Relaxed point defects in Ga3AlN4 (Pm)

Each is one defect in a periodic cell, named by the atoms that it adds and removes. Nearby atoms may have rearranged, and its site needn't be the most stable one. Unless it was free, the lattice is the bulk crystal's, which may come from another functional.

Bi in place of one Al atom (Al7BiGa24N32), relaxed in r2SCAN:
64
Lattice="-5.1353 6.3268 -5.4771 -5.1353 -6.3268 -5.4771 -5.1427 6.3268 5.4768" pbc="T T T"
N -8.315 -1.568 -8.29
Ga -10.343 1.582 -8.201
N -8.426 1.582 -7.97
Ga -12.843 3.174 -7.297
N -10.906 3.19 -7.3
Ga -7.703 -0.033 -7.245
Ga -7.702 3.196 -7.245
N -13.592 5.998 -5.644
Ga -5.208 -3.11 -5.527
Ga -10.272 -0.001 -5.477
Ga -5.13 0.007 -5.469
Ga -10.272 3.165 -5.477
Ga -5.131 3.156 -5.469
N -8.241 6.306 -5.494
N -8.319 -0.014 -5.4
N -8.319 3.177 -5.401
N -5.785 -4.745 -4.598
Al -7.704 -1.589 -4.588
N -5.838 -1.556 -4.569
N -10.953 1.582 -4.587
Al -7.719 1.582 -4.574
N -5.836 1.581 -4.582
Al -12.862 4.664 -4.606
N -5.838 4.719 -4.569
N -10.971 4.758 -4.597
Al -7.704 4.752 -4.588
N -8.341 -1.634 -2.846
Ga -5.132 -1.588 -2.773
N -3.18 -1.596 -2.813
Ga -10.267 1.582 -2.773
N -8.315 1.582 -2.783
Ga -5.153 1.582 -2.768
N -3.204 1.581 -2.808
Ga -10.281 4.761 -2.782
N -8.342 4.796 -2.845
Ga -5.132 4.752 -2.773
N -8.243 7.909 -2.772
Ga -10.178 7.908 -2.708
Ga -7.717 -0.062 -1.912
Ga -2.569 0.002 -1.878
N -10.918 3.167 -1.891
Ga -7.717 3.225 -1.912
Ga -2.569 3.161 -1.879
N -5.761 -0.004 -1.84
N -5.76 3.167 -1.841
N -10.894 6.333 -1.831
Ga -7.708 6.316 -1.821
N -5.772 6.301 -1.823
N -10.894 9.484 -1.831
N -8.456 3.491 -0.165
Ga -0.073 -0.054 -0.05
Ga -5.054 -0.043 -0.037
Ga -5.054 3.206 -0.037
N -3.105 3.183 -0.017
N -8.32 6.386 0.03
N -8.321 9.431 0.03
Bi -7.7 1.58 0.858
N -5.413 1.582 0.903
Al -2.587 1.582 0.881
N -5.836 4.732 0.88
Al -7.726 4.827 0.871
Al -7.707 7.909 0.899
Ga -5.145 4.73 2.695
N -5.783 6.323 3.586

Bi in place of one Al atom (Al19BiGa60N80, charge +2), relaxed in r2SCAN:
160
Lattice="0 12.6535 0 -10.2744 6.3268 -5.4772 -5.1464 6.3268 10.9538" pbc="T T T"
Ga -10.285 11.076 -2.753
N -8.321 11.065 -2.795
Ga -10.275 14.234 -2.757
N -8.319 14.234 -2.792
Ga -10.285 17.391 -2.753
N -8.321 17.403 -2.795
Ga -10.388 7.907 -2.708
Ga -5.059 7.909 -2.669
N -8.4 7.907 -2.585
N -5.761 6.327 -1.834
N -10.912 9.506 -1.82
N -5.761 9.49 -1.834
N -10.894 12.654 -1.834
Ga -7.703 12.665 -1.822
N -5.754 12.651 -1.837
N -10.894 15.814 -1.834
Ga -7.703 15.804 -1.822
N -5.753 15.82 -1.837
N -10.913 18.962 -1.82
Ga -7.695 6.254 -1.746
Ga -7.696 9.561 -1.746
N -3.162 3.163 0.031
Ga -0.111 3.206 -0.027
Ga -5.134 6.326 0.018
N -3.177 6.329 0.034
Ga -0.005 6.34 0
Ga -10.288 9.493 0.017
Ga -5.134 9.492 0.018
N -3.177 9.487 0.034
Ga -0.004 9.477 0
Ga -0.11 12.611 -0.027
Ga -10.276 12.655 -0.002
N -8.311 12.656 0.035
Ga -5.135 12.654 0.002
N -3.162 12.653 0.031
Ga -10.276 15.814 -0.002
N -8.311 15.815 0.034
Ga -5.135 15.819 0.002
Ga -10.289 18.975 0.017
N -8.321 6.317 0.07
N -8.321 9.499 0.07
N -0.645 1.582 0.897
N -5.821 4.744 0.9
Al -2.593 4.754 0.906
N -0.698 4.764 0.908
Al -7.715 7.908 0.922
N -5.825 7.909 0.9
Al -2.578 7.908 0.904
N -0.687 7.909 0.903
Al -12.857 11.065 0.876
N -10.966 11.078 0.899
Al -7.711 11.087 0.919
N -5.821 11.074 0.9
Al -2.593 11.062 0.907
N -0.698 11.054 0.908
Al -12.851 14.235 0.879
N -10.961 14.235 0.901
Al -7.705 14.235 0.9
N -5.812 14.236 0.896
Al -2.579 14.235 0.897
Al -12.856 17.405 0.876
N -10.966 17.392 0.9
Al -7.711 17.384 0.919
Al -12.857 20.562 0.893
N -10.965 20.561 0.901
Ga -5.14 4.748 2.723
N -3.191 4.748 2.688
N -8.33 7.909 2.698
Ga -5.138 7.906 2.724
N -3.187 7.907 2.686
N -13.472 11.05 2.66
Ga -10.271 11.064 2.705
N -8.325 11.078 2.697
Ga -5.14 11.066 2.723
N -3.192 11.066 2.688
N -13.468 14.236 2.684
Ga -10.258 14.238 2.704
N -8.317 14.236 2.687
Ga -5.13 14.233 2.715
N -3.171 14.233 2.68
N -13.471 17.422 2.66
Ga -10.269 17.41 2.706
N -8.324 17.394 2.697
N -13.465 20.562 2.678
Ga -10.279 20.564 2.719
Ga -12.833 12.62 3.535
Ga -12.833 15.853 3.536
Ga -2.595 3.171 3.648
N -5.763 6.326 3.645
Ga -2.573 6.328 3.643
N -10.903 9.495 3.643
Ga -7.71 9.491 3.647
N -5.763 9.488 3.644
Ga -2.574 9.486 3.642
Ga -2.596 12.643 3.648
N -10.9 12.659 3.643
Ga -7.689 12.657 3.634
N -5.748 12.654 3.642
N -10.9 15.815 3.644
Ga -7.688 15.815 3.634
N -5.748 15.813 3.641
Ga -12.849 18.993 3.631
N -10.901 18.979 3.644
Ga -7.71 18.982 3.648
Ga -12.851 22.133 3.631
N -13.529 12.487 5.406
Ga -10.202 12.583 5.432
Ga -10.202 15.892 5.433
N -13.53 15.984 5.407
Ga -5.138 6.326 5.473
N -3.175 6.327 5.508
Ga -10.271 9.48 5.469
N -8.316 9.491 5.513
Ga -5.138 9.487 5.473
N -3.176 9.489 5.508
N -8.282 12.649 5.507
Ga -5.139 12.654 5.478
N -3.18 12.657 5.506
N -8.283 15.823 5.506
Ga -5.139 15.814 5.477
N -3.18 15.812 5.506
N -13.462 19.006 5.498
Ga -10.27 18.993 5.47
N -8.316 18.98 5.514
N -13.462 22.119 5.499
Al -7.716 7.909 6.373
N -5.825 7.907 6.372
Al -12.843 10.977 6.39
N -10.967 11.08 6.374
Al -7.701 11.063 6.377
N -5.82 11.069 6.37
Bi -12.861 14.235 6.38
N -10.751 14.237 6.379
Al -7.701 14.236 6.38
N -5.821 14.235 6.378
N -10.967 17.394 6.375
Al -7.702 17.409 6.377
N -5.821 17.399 6.371
Al -12.843 17.495 6.39
Al -12.854 20.563 6.377
N -10.966 20.563 6.372
Ga -5.156 7.91 8.183
Ga -10.269 11.068 8.196
N -8.328 11.079 8.158
Ga -5.148 11.082 8.181
N -8.295 14.235 8.176
Ga -5.14 14.236 8.193
Ga -10.268 17.403 8.197
N -8.327 17.392 8.159
Ga -5.149 17.392 8.182
Ga -10.283 20.562 8.19
N -8.336 20.562 8.156
Ga -7.736 9.49 9.107
N -5.781 9.494 9.097
Ga -7.699 12.643 9.133
N -5.758 12.653 9.122
Ga -7.699 15.827 9.133
N -5.757 15.82 9.123
Ga -7.736 18.981 9.107
N -5.782 18.979 9.097

Bi in place of one Al atom (Al19BiGa60N80, charge +1, atomic moments summing to 0.7 μB), relaxed in r2SCAN:
160
Lattice="0 12.6535 0 -10.2744 6.3268 -5.4772 -5.1464 6.3268 10.9538" pbc="T T T"
Ga -10.284 11.074 -2.755
N -8.322 11.068 -2.793
Ga -10.275 14.234 -2.758
N -8.319 14.234 -2.787
Ga -10.284 17.393 -2.754
N -8.321 17.401 -2.793
Ga -10.364 7.906 -2.707
Ga -5.053 7.909 -2.681
N -8.419 7.908 -2.519
N -5.761 6.329 -1.83
N -10.921 9.508 -1.82
N -5.762 9.489 -1.829
N -10.895 12.655 -1.832
Ga -7.706 12.66 -1.82
N -5.755 12.65 -1.834
N -10.895 15.812 -1.831
Ga -7.706 15.809 -1.821
N -5.755 15.821 -1.834
N -10.922 18.959 -1.819
Ga -7.704 6.273 -1.749
Ga -7.706 9.543 -1.748
N -3.167 3.164 0.032
Ga -0.092 3.215 -0.03
Ga -5.139 6.327 0.015
N -3.181 6.329 0.035
Ga -0.002 6.339 0.003
Ga -10.285 9.493 0.012
Ga -5.139 9.492 0.015
N -3.182 9.487 0.036
Ga -0.002 9.479 0.004
Ga -0.093 12.603 -0.03
Ga -10.278 12.655 0
N -8.313 12.656 0.039
Ga -5.137 12.655 0.004
N -3.167 12.652 0.032
Ga -10.278 15.814 0.001
N -8.313 15.814 0.039
Ga -5.137 15.818 0.003
Ga -10.285 18.975 0.012
N -8.321 6.31 0.083
N -8.321 9.507 0.083
N -0.647 1.582 0.895
N -5.823 4.743 0.902
Al -2.597 4.755 0.907
N -0.711 4.77 0.912
Al -7.721 7.909 0.922
N -5.829 7.909 0.903
Al -2.581 7.908 0.902
N -0.692 7.909 0.904
N -0.711 11.048 0.913
Al -12.856 11.062 0.869
N -10.967 11.077 0.898
Al -7.714 11.087 0.924
N -5.823 11.075 0.902
Al -2.597 11.062 0.908
Al -12.854 14.235 0.888
N -10.963 14.235 0.904
Al -7.711 14.236 0.904
N -5.819 14.236 0.897
Al -2.57 14.235 0.893
Al -12.856 17.407 0.87
N -10.966 17.392 0.899
Al -7.714 17.384 0.924
Al -12.859 20.561 0.889
N -10.966 20.561 0.899
N -13.47 11.04 2.643
N -13.469 17.43 2.644
Ga -5.141 4.748 2.723
N -3.196 4.75 2.688
N -8.332 7.909 2.701
Ga -5.141 7.907 2.723
N -3.19 7.907 2.686
Ga -10.276 11.069 2.71
N -8.327 11.08 2.701
Ga -5.142 11.066 2.723
N -3.197 11.063 2.689
N -13.47 14.234 2.687
Ga -10.267 14.238 2.714
N -8.319 14.236 2.691
Ga -5.128 14.234 2.712
N -3.173 14.233 2.675
Ga -10.274 17.406 2.71
N -8.326 17.393 2.701
N -13.467 20.561 2.673
Ga -10.283 20.564 2.719
Ga -2.596 3.169 3.643
N -5.765 6.327 3.645
Ga -2.573 6.329 3.641
N -10.904 9.495 3.644
Ga -7.714 9.492 3.649
N -5.766 9.488 3.645
Ga -2.573 9.485 3.641
Ga -12.846 12.607 3.554
Ga -2.597 12.644 3.644
N -10.902 12.657 3.647
Ga -7.688 12.658 3.639
N -5.746 12.656 3.639
N -10.901 15.817 3.647
Ga -7.687 15.816 3.639
N -5.746 15.813 3.639
Ga -12.845 15.862 3.554
Ga -12.855 18.992 3.633
N -10.903 18.98 3.645
Ga -7.713 18.982 3.649
Ga -12.857 22.132 3.632
N -13.565 12.399 5.363
Ga -10.198 12.598 5.445
Ga -10.197 15.878 5.444
N -13.565 16.072 5.363
Ga -5.138 6.328 5.475
N -3.175 6.328 5.506
Ga -10.274 9.484 5.473
N -8.316 9.491 5.515
Ga -5.139 9.487 5.475
N -3.175 9.488 5.506
N -8.268 12.641 5.505
Ga -5.143 12.655 5.478
N -3.182 12.658 5.5
N -8.267 15.831 5.504
Ga -5.143 15.814 5.478
N -3.182 15.81 5.499
N -13.462 19.024 5.5
Ga -10.273 18.99 5.474
N -8.316 18.981 5.515
N -13.462 22.101 5.5
Al -7.719 7.91 6.375
N -5.828 7.908 6.372
Al -12.854 10.977 6.376
N -10.968 11.078 6.374
Al -7.699 11.063 6.379
N -5.819 11.068 6.37
Bi -12.859 14.235 6.363
N -10.662 14.238 6.386
Al -7.713 14.236 6.385
N -5.825 14.235 6.377
N -10.968 17.396 6.375
Al -7.7 17.41 6.378
N -5.819 17.401 6.37
Al -12.854 17.494 6.377
Al -12.852 20.563 6.382
N -10.965 20.564 6.376
Ga -5.158 7.91 8.189
Ga -10.276 11.074 8.195
N -8.331 11.08 8.159
Ga -5.142 11.078 8.182
N -8.278 14.235 8.191
Ga -5.142 14.236 8.192
Ga -10.276 17.397 8.196
N -8.331 17.39 8.159
Ga -5.144 17.395 8.182
Ga -10.286 20.562 8.193
N -8.342 20.562 8.157
Ga -7.741 9.491 9.107
N -5.794 9.495 9.093
Ga -7.696 12.643 9.135
N -5.753 12.65 9.123
Ga -7.695 15.828 9.136
N -5.753 15.822 9.124
Ga -7.741 18.98 9.107
N -5.795 18.978 9.093

Bi in place of one Al atom (Al7BiGa24N32, charge +2), relaxed in HSE06:
64
Lattice="-5.1353 6.3268 -5.4771 -5.1353 -6.3268 -5.4771 -5.1427 6.3268 5.4768" pbc="T T T"
N -8.323 -1.57 -8.271
Ga -10.377 1.582 -8.192
N -8.39 1.582 -8.079
N -10.905 3.179 -7.298
Ga -7.693 -0.065 -7.232
Ga -7.693 3.229 -7.232
Ga -5.242 -3.127 -5.507
Ga -5.145 0.01 -5.465
Ga -10.286 3.156 -5.468
Ga -5.145 3.153 -5.465
N -13.52 6.18 -5.54
Ga -10.208 6.259 -5.522
N -8.278 6.324 -5.463
Ga -5.242 6.29 -5.507
N -8.327 -0.006 -5.417
N -8.327 3.17 -5.417
N -5.776 -4.745 -4.58
Al -7.716 -1.585 -4.57
N -5.829 -1.568 -4.572
N -10.964 1.582 -4.577
Al -7.719 1.582 -4.573
N -5.831 1.582 -4.574
Al -12.842 4.662 -4.564
Al -7.716 4.748 -4.569
N -5.829 4.731 -4.572
N -10.962 4.757 -4.581
N -8.339 -1.607 -2.8
Ga -5.139 -1.589 -2.766
N -3.188 -1.593 -2.794
Ga -10.284 1.582 -2.767
N -8.329 1.581 -2.779
Ga -5.139 1.582 -2.768
N -3.196 1.582 -2.799
Ga -10.282 4.753 -2.766
N -8.339 4.771 -2.8
Ga -5.139 4.753 -2.765
N -8.288 7.909 -2.786
Ga -10.207 7.909 -2.678
Ga -7.695 -0.031 -1.93
Ga -2.574 0.011 -1.859
N -10.91 3.168 -1.86
Ga -7.694 3.194 -1.93
Ga -2.574 3.152 -1.859
N -5.76 0 -1.836
N -5.76 3.163 -1.836
N -10.902 6.33 -1.832
Ga -7.712 6.321 -1.824
N -5.769 6.311 -1.821
N -10.902 9.487 -1.832
Ga -7.712 9.496 -1.823
N -8.384 3.31 -0.063
Ga -5.073 3.231 -0.045
N -3.142 3.166 0.014
N -8.33 6.346 0.024
Ga -5.15 6.334 0.009
N -8.329 9.472 0.025
Bi -7.714 1.582 0.906
N -5.623 1.582 0.899
Al -2.569 1.582 0.895
N -5.827 4.733 0.895
Al -7.707 4.829 0.913
Al -7.722 7.909 0.896
Ga -5.147 4.737 2.711
N -5.775 6.322 3.618

Bi in place of one Al atom (Al7BiGa24N32, charge +1, atomic moments summing to 0.7 μB), loosely relaxed in HSE06:
64
Lattice="-5.1353 6.3268 -5.4771 -5.1353 -6.3268 -5.4771 -5.1427 6.3268 5.4768" pbc="T T T"
N -8.314 -1.569 -8.285
Ga -10.354 1.581 -8.201
N -8.406 1.582 -8.028
Ga -12.844 3.171 -7.306
N -10.905 3.184 -7.307
Ga -7.698 -0.045 -7.246
Ga -7.698 3.208 -7.246
N -13.55 6.096 -5.596
Ga -5.22 -3.12 -5.523
Ga -10.276 0.003 -5.481
Ga -5.135 0.008 -5.474
Ga -10.276 3.16 -5.481
Ga -5.136 3.155 -5.474
N -8.257 6.315 -5.485
N -8.32 -0.012 -5.415
N -8.32 3.175 -5.415
N -5.779 -4.745 -4.594
Al -7.707 -1.587 -4.582
N -5.828 -1.563 -4.577
N -10.954 1.582 -4.588
Al -7.717 1.582 -4.58
N -5.829 1.581 -4.584
Al -12.847 4.667 -4.591
N -5.828 4.726 -4.577
N -10.96 4.758 -4.594
Al -7.707 4.75 -4.582
N -8.336 -1.619 -2.825
Ga -5.132 -1.589 -2.775
N -3.18 -1.595 -2.807
Ga -10.272 1.582 -2.776
N -8.318 1.582 -2.785
Ga -5.14 1.582 -2.774
N -3.194 1.582 -2.81
Ga -10.277 4.756 -2.778
N -8.336 4.782 -2.825
Ga -5.132 4.752 -2.775
N -8.266 7.909 -2.784
Ga -10.193 7.908 -2.703
Ga -7.703 -0.045 -1.924
Ga -2.569 0.007 -1.875
N -10.912 3.167 -1.88
Ga -7.703 3.208 -1.924
Ga -2.569 3.157 -1.875
N -5.757 -0.002 -1.844
N -5.757 3.165 -1.844
N -10.897 6.331 -1.838
Ga -7.709 6.319 -1.829
N -5.77 6.306 -1.829
N -10.897 9.486 -1.838
N -8.415 3.394 -0.119
Ga -5.061 -0.052 -0.046
Ga -0.085 -0.043 -0.045
Ga -5.06 3.215 -0.046
N -3.121 3.175 -0.008
N -8.322 6.362 0.021
N -8.323 9.454 0.021
Bi -7.715 1.582 0.878
N -5.527 1.582 0.895
Al -2.575 1.582 0.883
N -5.824 4.732 0.883
Al -7.712 4.824 0.886
Al -7.713 7.909 0.889
Ga -5.142 4.734 2.699
N -5.777 6.323 3.597

Bi in place of one Al atom (Al7BiGa24N32), relaxed in HSE06:
64
Lattice="-5.1353 6.3268 -5.4771 -5.1353 -6.3268 -5.4771 -5.1427 6.3268 5.4768" pbc="T T T"
N -8.317 -1.566 -8.287
Ga -10.343 1.582 -8.197
N -8.427 1.581 -7.972
Ga -12.843 3.172 -7.3
N -10.907 3.19 -7.302
Ga -7.704 -0.031 -7.244
Ga -7.704 3.194 -7.244
N -13.588 6.01 -5.638
Ga -5.209 -3.108 -5.528
Ga -5.133 0.009 -5.473
Ga -10.275 3.165 -5.479
Ga -5.134 3.154 -5.473
N -8.321 -0.015 -5.403
N -8.321 3.178 -5.404
N -5.776 -4.745 -4.597
Al -7.703 -1.589 -4.586
N -5.833 -1.554 -4.57
N -10.95 1.582 -4.588
Al -7.721 1.582 -4.571
N -5.833 1.581 -4.582
Al -12.861 4.664 -4.606
N -5.832 4.717 -4.57
N -10.965 4.76 -4.597
Al -7.703 4.752 -4.586
N -8.341 -1.631 -2.84
Ga -5.134 -1.586 -2.772
N -3.182 -1.598 -2.81
Ga -10.27 1.582 -2.774
N -8.318 1.582 -2.778
Ga -5.152 1.582 -2.769
N -3.203 1.581 -2.805
Ga -5.134 4.749 -2.772
Ga -10.281 4.759 -2.781
N -8.341 4.795 -2.841
N -8.245 7.909 -2.77
Ga -10.18 7.909 -2.712
Ga -7.718 -0.061 -1.909
Ga -2.568 0.001 -1.881
N -10.918 3.167 -1.89
Ga -7.717 3.224 -1.909
Ga -2.568 3.162 -1.881
N -5.761 -0.002 -1.84
N -5.761 3.165 -1.84
N -10.895 6.333 -1.834
Ga -7.708 6.318 -1.823
N -5.772 6.3 -1.825
N -10.896 9.484 -1.834
N -8.453 3.479 -0.16
Ga -0.073 -0.056 -0.051
Ga -5.051 -0.041 -0.038
N -3.105 -0.021 -0.021
Ga -5.051 3.204 -0.038
N -3.105 3.184 -0.021
Ga -5.139 6.325 -0.002
N -8.322 6.384 0.025
N -8.323 9.433 0.026
Bi -7.699 1.581 0.861
N -5.418 1.582 0.901
Al -2.585 1.582 0.881
N -5.83 4.73 0.88
Al -7.725 4.826 0.872
Al -7.708 7.909 0.899
Ga -5.146 4.731 2.697
N -5.783 6.323 3.587
